Relaxed structures: Pm-3m YZn(110) on Pmc21 AlGaN2(100) [wurtzite (11-20)]

3 cells of YZn(110) on 2 of AlGaN2(100), with [1-10] along [001]; the film is strained by +2.0% and +1.3% in the plane and −1.2% along its normal. The learned potential PET-MAD placed the film on the substrate, for up to three pairs of terminations. DFT then relaxed up to 6 Å on each side of the interface, with the rest of the substrate held and the rest of the film rigid, and the same atoms of each slab alone.

The interface (24 Al, 24 Ga, 48 N, 15 Y and 15 Zn atoms), relaxed in r2SCAN+rVV10:
126
Lattice="5.0877 0 0 0 10.8702 0 0 0 43.2" pbc="T T F"
N 3.234 1.844 6.992
N 0.689 3.591 6.993
N 3.234 7.279 6.992
N 0.689 9.027 6.993
Al 4.994 1.993 7.204
Al 2.449 3.441 7.207
Al 4.994 7.428 7.204
Al 2.449 8.876 7.207
Ga 2.554 0.9 8.509
Ga 0.01 4.534 8.51
Ga 2.554 6.335 8.509
Ga 0.01 9.969 8.51
N 0.597 0.937 8.56
N 3.14 4.497 8.562
N 0.597 6.372 8.56
N 3.14 9.932 8.562
N 3.195 1.842 10.127
N 0.65 3.593 10.126
N 3.195 7.277 10.127
N 0.65 9.028 10.126
Al 0.003 1.819 10.151
Al 2.546 3.615 10.152
Al 0.003 7.254 10.151
Al 2.546 9.05 10.152
N 0.588 0.94 11.704
Ga 2.547 0.913 11.701
Ga 0.003 4.521 11.701
N 3.132 4.494 11.704
Ga 2.547 6.348 11.701
N 0.588 6.375 11.704
N 3.132 9.929 11.704
Ga 0.003 9.956 11.701
Al 0 1.816 13.269
N 3.199 1.854 13.269
N 0.655 3.581 13.269
Al 2.544 3.619 13.269
Al 0 7.251 13.269
N 3.199 7.289 13.269
N 0.655 9.017 13.269
Al 2.544 9.054 13.269
N 0.58 0.944 14.84
Ga 2.542 0.915 14.84
N 3.124 4.491 14.84
Ga 5.086 4.52 14.84
N 0.58 6.379 14.84
Ga 2.542 6.35 14.84
N 3.124 9.926 14.84
Ga 5.086 9.955 14.84
Al 0 1.816 16.411
N 3.199 1.854 16.411
N 0.655 3.581 16.411
Al 2.544 3.619 16.411
Al 0 7.251 16.411
N 3.199 7.289 16.411
N 0.655 9.017 16.411
Al 2.544 9.054 16.411
N 0.58 0.944 17.981
Ga 2.542 0.915 17.981
N 3.124 4.491 17.981
Ga 5.086 4.52 17.981
N 0.58 6.379 17.981
Ga 2.542 6.35 17.981
N 3.124 9.926 17.981
Ga 5.086 9.955 17.981
N 3.195 1.847 19.541
Al 2.536 3.618 19.528
Al 5.085 1.811 19.555
N 0.647 3.58 19.554
N 3.194 7.291 19.555
Al 5.084 7.252 19.556
N 0.648 9.021 19.563
Al 2.541 9.052 19.564
N 0.586 0.918 21.125
Ga 2.535 0.877 21.079
N 3.119 4.527 21.061
Ga 5.07 4.532 21.117
N 0.576 6.389 21.135
Ga 2.534 6.376 21.132
Ga 5.073 9.937 21.142
N 3.114 9.903 21.164
N 3.229 1.874 22.568
Al 2.517 3.617 22.574
Al 0.029 1.807 22.694
N 0.641 3.567 22.67
Al 0.004 7.23 22.735
N 3.202 7.317 22.725
N 0.628 9.019 22.742
Al 2.521 9.089 22.793
N 3.094 4.436 24.093
Ga 2.681 1.14 24.205
Ga 2.626 6.27 24.241
N 0.597 0.976 24.339
Ga 4.999 4.436 24.311
N 0.61 6.311 24.269
Ga 5.02 9.946 24.309
N 3.033 10.046 24.374
Zn 4.58 2.091 25.837
Y 2.216 3.801 26.043
Y 0.999 7.518 26.121
Y 1.595 0.162 26.408
Zn 3.782 9.199 26.368
Zn 3.497 6.428 26.684
Y 4.42 4.237 28.673
Y 4.278 0.63 28.84
Zn 1.801 2.362 28.833
Zn 1.851 5.936 28.769
Zn 1.76 9.55 28.912
Y 4.263 7.912 28.966
Y 1.726 0.502 31.315
Zn 4.27 2.313 31.315
Y 1.726 4.125 31.315
Zn 4.27 5.937 31.315
Y 1.726 7.748 31.315
Zn 4.27 9.56 31.315
Y 4.27 0.504 33.778
Zn 1.729 2.314 33.821
Y 4.27 4.127 33.778
Zn 1.729 5.937 33.821
Y 4.27 7.751 33.778
Zn 1.729 9.56 33.821
Y 1.728 0.498 36.231
Zn 4.269 2.312 36.189
Y 1.728 4.121 36.231
Zn 4.269 5.935 36.189
Y 1.728 7.745 36.231
Zn 4.269 9.559 36.189

The strained slab of Pm-3m YZn(110) alone (15 Y and 15 Zn atoms), relaxed in r2SCAN+rVV10:
30
Lattice="5.0877 0 0 0 10.8702 0 0 0 23.04" pbc="T T F"
Y 1.681 0.493 6.604
Zn 4.223 2.304 6.648
Y 1.681 4.116 6.604
Zn 4.223 5.928 6.648
Y 1.681 7.739 6.604
Zn 4.223 9.551 6.648
Zn 1.683 2.306 9.014
Zn 1.683 5.929 9.014
Zn 1.683 9.552 9.014
Y 4.223 0.492 9.059
Y 4.223 4.115 9.059
Y 4.223 7.739 9.059
Y 1.678 0.494 11.52
Zn 4.222 2.306 11.52
Y 1.678 4.117 11.52
Zn 4.222 5.929 11.52
Y 1.678 7.741 11.52
Zn 4.222 9.552 11.52
Y 4.222 0.496 13.983
Zn 1.681 2.306 14.027
Y 4.222 4.12 13.983
Zn 1.681 5.929 14.027
Y 4.222 7.743 13.983
Zn 1.681 9.553 14.027
Y 1.68 0.49 16.436
Zn 4.221 2.304 16.394
Y 1.68 4.114 16.436
Zn 4.221 5.928 16.394
Y 1.68 7.737 16.436
Zn 4.221 9.551 16.394

The interface (24 Al, 24 Ga, 48 N, 15 Y and 15 Zn atoms), relaxed in r2SCAN+rVV10:
126
Lattice="5.0877 0 0 0 10.8702 0 0 0 43.2" pbc="T T F"
N 0.616 0.947 6.989
N 3.158 4.485 6.989
N 0.616 6.382 6.989
N 3.158 9.92 6.989
Ga 2.424 0.736 7.168
Ga 4.968 4.695 7.168
Ga 2.424 6.171 7.168
Ga 4.968 10.13 7.168
Al 0.004 1.836 8.496
N 3.204 1.845 8.521
N 0.656 3.588 8.522
Al 2.545 3.597 8.495
Al 0.004 7.271 8.496
N 3.204 7.28 8.521
N 0.656 9.024 8.522
Al 2.545 9.032 8.495
Ga 2.541 0.906 10.122
N 0.579 0.953 10.098
N 3.122 4.481 10.098
Ga 5.083 4.528 10.122
Ga 2.541 6.341 10.122
N 0.579 6.388 10.098
N 3.122 9.916 10.098
Ga 5.083 9.963 10.122
Al 5.086 1.818 11.673
N 3.194 1.85 11.671
N 0.649 3.585 11.672
Al 2.541 3.617 11.673
N 3.194 7.285 11.671
Al 5.086 7.253 11.673
N 0.649 9.02 11.672
Al 2.541 9.052 11.673
N 0.58 0.944 13.241
Ga 2.542 0.915 13.241
N 3.124 4.491 13.241
Ga 5.086 4.52 13.241
N 0.58 6.379 13.241
Ga 2.542 6.35 13.241
N 3.124 9.926 13.241
Ga 5.086 9.955 13.241
Al 0 1.816 14.812
N 3.199 1.854 14.812
N 0.655 3.581 14.812
Al 2.544 3.619 14.812
Al 0 7.251 14.812
N 3.199 7.289 14.812
N 0.655 9.017 14.812
Al 2.544 9.054 14.812
N 0.58 0.944 16.382
Ga 2.542 0.915 16.382
N 3.124 4.491 16.382
Ga 5.086 4.52 16.382
N 0.58 6.379 16.382
Ga 2.542 6.35 16.382
N 3.124 9.926 16.382
Ga 5.086 9.955 16.382
Al 0 1.816 17.953
N 3.199 1.854 17.953
N 0.655 3.581 17.953
Al 2.544 3.619 17.953
Al 0 7.251 17.953
N 3.199 7.289 17.953
N 0.655 9.017 17.953
Al 2.544 9.054 17.953
N 0.583 0.935 19.518
Ga 2.542 0.913 19.532
N 3.126 4.496 19.52
Ga 5.082 4.52 19.507
N 0.586 6.377 19.502
Ga 2.542 6.353 19.529
N 3.126 9.927 19.528
Ga 5.086 9.956 19.535
N 0.648 3.558 21.048
Al 0.003 7.279 21.047
N 3.193 1.836 21.114
Al 5.086 1.792 21.093
Al 2.534 3.606 21.084
N 3.203 7.298 21.101
N 0.648 9.042 21.125
Al 2.541 9.067 21.107
N 0.62 6.352 22.539
N 3.113 4.499 22.644
Ga 5.061 4.524 22.578
N 0.595 0.919 22.676
Ga 2.553 0.922 22.731
Ga 2.572 6.346 22.684
N 3.118 9.924 22.695
Ga 5.079 9.931 22.767
N 0.603 3.659 24.124
Al 0.08 7.136 24.098
Al 0.036 1.923 24.16
Al 2.446 3.637 24.226
Al 2.496 9.005 24.225
N 3.233 1.892 24.28
N 3.252 7.251 24.316
N 0.612 8.922 24.326
Zn 2.021 6.103 25.847
Y 4.794 4.404 26.098
Y 3.562 0.7 26.237
Zn 1.31 9.836 26.33
Y 4.193 7.999 26.5
Zn 0.964 1.766 26.685
Y 1.887 3.903 28.699
Zn 4.409 2.228 28.836
Zn 4.372 5.787 28.861
Y 1.74 7.515 28.863
Y 1.681 0.224 28.993
Zn 4.264 9.472 28.987
Y 4.267 0.411 31.352
Zn 1.723 2.222 31.352
Y 4.267 4.034 31.352
Zn 1.723 5.846 31.352
Y 4.267 7.657 31.352
Zn 1.723 9.469 31.352
Y 1.723 0.413 33.815
Y 1.723 4.036 33.815
Y 1.723 7.66 33.815
Zn 4.269 2.223 33.858
Zn 4.269 5.846 33.858
Zn 4.269 9.469 33.858
Zn 1.722 2.221 36.226
Zn 1.722 5.844 36.226
Zn 1.722 9.467 36.226
Y 4.269 0.407 36.268
Y 4.269 4.03 36.268
Y 4.269 7.654 36.268
